Relaxed structures: PbSn4S5

A uniaxial stress strained PbSn4S5 along [0001]. Positive strain is tensile. Indices refer to the conventional cell of the ordered crystal (R-3m). On the cubic axes of the simpler crystal in which Sn and Pb aren't told apart, [0001] is of the type <111>. The atoms and the rest of the lattice relaxed, so that the only stress is the imposed one.

PbSn4S5 (R-3m), relaxed in PBEsol (VASP):
{"group": "R-3m", "cell": {"a": 4.082, "c": 50.008}, "sites": [["Pb", "3a", 0, 0, 0], ["S", "3b", 0, 0, 0.5], ["S", "6c", 0, 0, 0.1009], ["S", "6c", 0, 0, 0.2981], ["Sn", "6c", 0, 0, 0.1996], ["Sn", "6c", 0, 0, 0.4012]]}

PbSn4S5 (R-3m), -1.2% uniaxial strain along [0001], relaxed in PBEsol (VASP):
{"group": "R-3m", "cell": {"a": 4.1, "c": 49.409}, "sites": [["Pb", "3a", 0, 0, 0], ["S", "3b", 0, 0, 0.5], ["S", "6c", 0, 0, 0.1009], ["S", "6c", 0, 0, 0.2981], ["Sn", "6c", 0, 0, 0.1996], ["Sn", "6c", 0, 0, 0.4012]]}

PbSn4S5 (R-3m), +1.2% uniaxial strain along [0001], relaxed in PBEsol (VASP):
{"group": "R-3m", "cell": {"a": 4.065, "c": 50.609}, "sites": [["Pb", "3a", 0, 0, 0], ["S", "3b", 0, 0, 0.5], ["S", "6c", 0, 0, 0.1009], ["S", "6c", 0, 0, 0.2981], ["Sn", "6c", 0, 0, 0.1996], ["Sn", "6c", 0, 0, 0.4012]]}

PbSn4S5 (R-3m), +2.4% uniaxial strain along [0001], relaxed in PBEsol (VASP):
{"group": "R-3m", "cell": {"a": 4.048, "c": 51.209}, "sites": [["Pb", "3a", 0, 0, 0], ["S", "3b", 0, 0, 0.5], ["S", "6c", 0, 0, 0.1009], ["S", "6c", 0, 0, 0.2981], ["Sn", "6c", 0, 0, 0.1996], ["Sn", "6c", 0, 0, 0.4012]]}

PbSn4S5 (R-3m), +2.4% uniaxial strain along [0001], relaxed in r2SCAN (VASP):
{"group": "R-3m", "cell": {"a": 4.098, "c": 51.83}, "sites": [["Pb", "3a", 0, 0, 0], ["S", "3b", 0, 0, 0.5], ["S", "6c", 0, 0, 0.1008], ["S", "6c", 0, 0, 0.2982], ["Sn", "6c", 0, 0, 0.1996], ["Sn", "6c", 0, 0, 0.4011]]}

PbSn4S5 (R-3m), +2.4% uniaxial strain along [0001], relaxed in mBEEF (VASP):
{"group": "R-3m", "cell": {"a": 4.114, "c": 51.862}, "sites": [["Pb", "3a", 0, 0, 0], ["S", "3b", 0, 0, 0.5], ["S", "6c", 0, 0, 0.1009], ["S", "6c", 0, 0, 0.2983], ["Sn", "6c", 0, 0, 0.1996], ["Sn", "6c", 0, 0, 0.4012]]}

PbSn4S5 (R-3m), +2.4% uniaxial strain along [0001], other dimensions held, relaxed in PBEsol (VASP):
{"group": "R-3m", "cell": {"a": 4.082, "c": 51.209}, "sites": [["Pb", "3a", 0, 0, 0], ["S", "3b", 0, 0, 0.5], ["S", "6c", 0, 0, 0.1008], ["S", "6c", 0, 0, 0.2982], ["Sn", "6c", 0, 0, 0.1996], ["Sn", "6c", 0, 0, 0.4011]]}
